Relaxed crystal structures

TbAu2Si2 (I4/mmm), relaxed in r2SCAN:
{"group": "I4/mmm", "cell": {"a": 4.248, "c": 10.176}, "sites": [["Tb", "2a", 0, 0, 0], ["Au", "4d", 0, 0.5, 0.25], ["Si", "4e", 0, 0, 0.3874]]}

HoRuSi (Pnma), relaxed in r2SCAN:
{"group": "Pnma", "cell": {"a": 6.948, "b": 4.313, "c": 7.024}, "sites": [["Ho", "4c", 0.0151, 0.25, 0.1873], ["Ru", "4c", 0.3472, 0.25, 0.9334], ["Si", "4c", 0.1952, 0.25, 0.6063]]}

LuPt2Si2 (I4/mmm), relaxed in r2SCAN:
{"group": "I4/mmm", "cell": {"a": 4.141, "c": 9.752}, "sites": [["Lu", "2a", 0, 0, 0], ["Pt", "4d", 0, 0.5, 0.25], ["Si", "4e", 0, 0, 0.3828]]}

HoCoSi2 (Cmcm), relaxed in r2SCAN:
{"group": "Cmcm", "cell": {"a": 3.986, "b": 16.16, "c": 3.938}, "sites": [["Ho", "4c", 0, 0.1087, 0.25], ["Co", "4c", 0, 0.3213, 0.25], ["Si", "4c", 0, 0.4573, 0.25], ["Si", "4c", 0, 0.7502, 0.25]]}

HoIrSi2 (Cmcm), relaxed in r2SCAN:
{"group": "Cmcm", "cell": {"a": 4.073, "b": 16.707, "c": 4.148}, "sites": [["Ho", "4c", 0, 0.1049, 0.25], ["Ir", "4c", 0, 0.3246, 0.25], ["Si", "4c", 0, 0.4637, 0.25], ["Si", "4c", 0, 0.7487, 0.25]]}
